Relaxed point defects in Ag3PS4 (Pmn21)

Each is one defect in a periodic cell, named by the atoms that it adds and removes. Nearby atoms may have rearranged, and its site needn't be the most stable one. Unless it was free, the lattice is the bulk crystal's, which may come from another functional.

One interstitial H atom (Ag18HP6S24, charge +1), loosely relaxed in HSE06:
49
Lattice="0 6.9021 -6.5184 7.6401 0 -6.5184 -7.6401 -6.9021 -6.5184" pbc="T T T"
Ag 1.819 1.804 -16.624
P -0.026 -1.346 -16.425
S -1.72 -2.323 -15.822
S -0.063 0.525 -15.609
Ag -2.12 -2.118 -13.351
Ag 2.078 -2.13 -13.268
Ag 5.634 4.871 -13.316
P -3.83 1.339 -13.175
P 3.804 1.371 -13.177
Ag -0.028 -5.986 -13.002
Ag -0.062 0.997 -13.012
S -2.133 -4.574 -12.564
S 2.094 2.334 -12.568
S -2.166 2.369 -12.545
S 5.443 2.398 -12.51
S 3.807 -0.513 -12.368
S -3.78 -0.519 -12.342
S -0.037 -1.332 -11.943
Ag -1.813 -4.893 -10.107
Ag 1.59 2.05 -10.112
Ag -1.646 2.094 -10.102
Ag 5.984 2.139 -10.045
P -0.224 -1.315 -9.94
Ag 4.528 -0.477 -9.947
H 2.374 -1.807 -9.833
Ag 3.819 5.974 -9.826
Ag -3.977 -0.917 -9.749
S -1.835 -2.358 -9.311
S -1.615 4.552 -9.266
S 1.717 4.555 -9.332
S 1.395 -2.494 -9.183
S -6.013 -2.346 -9.213
S -0.051 0.478 -9.024
S -3.864 -5.536 -8.688
S -3.754 1.408 -8.693
S 3.744 1.507 -8.717
Ag 2.167 4.857 -6.873
Ag -2.119 -2.098 -6.818
Ag 2.064 -2.084 -6.711
P 3.807 1.371 -6.679
Ag -0.009 1.126 -6.3
S -5.518 -4.589 -5.994
S 2.164 2.404 -6.005
S 3.826 -0.515 -5.914
S -0.033 -1.288 -5.451
S 0.062 5.506 -5.423
Ag 1.696 2.107 -3.551
P 0.046 -1.34 -3.413
S 0.005 0.522 -2.564

One interstitial H atom (Ag18HP6S24, atomic moments summing to 0.7 μB), loosely relaxed in HSE06:
49
Lattice="0 6.9021 -6.5184 7.6401 0 -6.5184 -7.6401 -6.9021 -6.5184" pbc="T T T"
P 0.016 -1.476 -16.6
H 1.109 0.896 -15.492
S -0.183 0.649 -15.189
Ag -1.995 -2.166 -13.445
Ag 5.548 4.804 -13.406
Ag 1.895 -2.211 -13.313
P -3.846 1.312 -13.202
P 3.754 1.31 -13.208
Ag -0.109 -6.337 -13.049
Ag -0.082 1.319 -12.722
S -2.018 -4.622 -12.579
S 2.198 2.432 -12.483
S 3.7 -0.568 -12.424
S -3.676 -0.547 -12.377
S -2.346 2.486 -12.447
S -0.024 -1.178 -11.936
Ag 2.275 -4.234 -10.281
Ag 5.942 2.022 -10.215
Ag -1.54 -4.786 -10.132
Ag 1.742 1.99 -10.031
Ag -1.915 2.059 -10.005
P -0.053 -1.245 -9.913
Ag 3.818 -0.876 -9.851
Ag -3.914 -1.167 -9.824
Ag 3.796 5.817 -9.662
S 5.955 4.463 -9.405
S -1.748 4.572 -9.358
S -5.997 -2.488 -9.288
S -1.685 -2.315 -9.302
S 1.623 4.497 -9.325
S 1.652 -2.139 -9.177
S -0.105 0.612 -9.069
S -3.717 -5.599 -8.71
S -4.006 1.195 -8.739
S 3.881 1.392 -8.7
Ag -2.122 -2.011 -6.864
Ag 2.31 4.825 -6.91
Ag 2.128 -1.992 -6.702
P 3.903 1.323 -6.663
Ag 0.099 0.979 -6.457
S -2.156 2.264 -6.167
S -5.648 -4.754 -6.126
S 2.245 2.346 -6.026
S 3.929 -0.525 -5.811
S 0.088 5.11 -5.611
S -0.038 -1.384 -5.479
Ag 1.821 1.954 -3.57
P -0.035 -1.375 -3.442
S -0.012 0.494 -2.635

One interstitial H atom (Ag18HP6S24, charge -1), relaxed in HSE06:
49
Lattice="0 6.9021 -6.5184 7.6401 0 -6.5184 -7.6401 -6.9021 -6.5184" pbc="T T T"
Ag 1.681 1.997 -16.734
P -0.026 -1.312 -16.494
S -1.611 -2.42 -15.817
S -0.116 0.557 -15.694
Ag 2.045 -1.962 -13.481
Ag -2.058 -2.069 -13.369
Ag 5.431 4.812 -13.444
P 3.82 1.242 -13.323
P -3.831 1.266 -13.261
Ag -0.051 -5.948 -13.051
Ag 0.123 0.914 -13.08
S -2.113 2.204 -12.684
S 2.166 2.35 -12.627
S -2.131 -4.51 -12.526
S -3.855 -0.603 -12.448
S -0.032 -1.37 -11.931
Ag -1.683 2.032 -10.221
Ag 1.811 2.033 -10.192
Ag 5.944 1.984 -10.24
Ag -5.887 -4.732 -10.036
Ag -1.831 -4.597 -10.005
P -0.094 -1.306 -9.898
Ag -3.887 -0.513 -9.858
Ag 3.897 5.791 -9.728
S -5.915 -2.197 -9.367
Ag 3.613 -1.022 -9.368
S -1.881 -2.116 -9.285
S -1.557 4.526 -9.324
S 1.739 4.548 -9.302
S 1.406 -2.475 -9.153
S 0.039 0.573 -9.117
S -3.836 -5.647 -8.784
S -3.825 1.804 -8.84
S 3.869 1.383 -8.683
Ag 2.294 -2.094 -6.797
Ag -1.878 -2.022 -6.81
Ag 1.979 4.785 -6.821
P 3.836 1.394 -6.647
Ag -0.119 1.009 -6.502
S -5.518 -4.639 -6.149
S -2.195 2.394 -6.113
S 2.133 2.342 -6.017
S 3.896 -0.462 -5.805
S 0.163 -1.299 -5.456
S -0.08 5.536 -5.488
S -3.812 -1.541 -5.336
H -3.827 -2.796 -4.85
P 0.069 -1.334 -3.424
S 0.019 0.54 -2.601
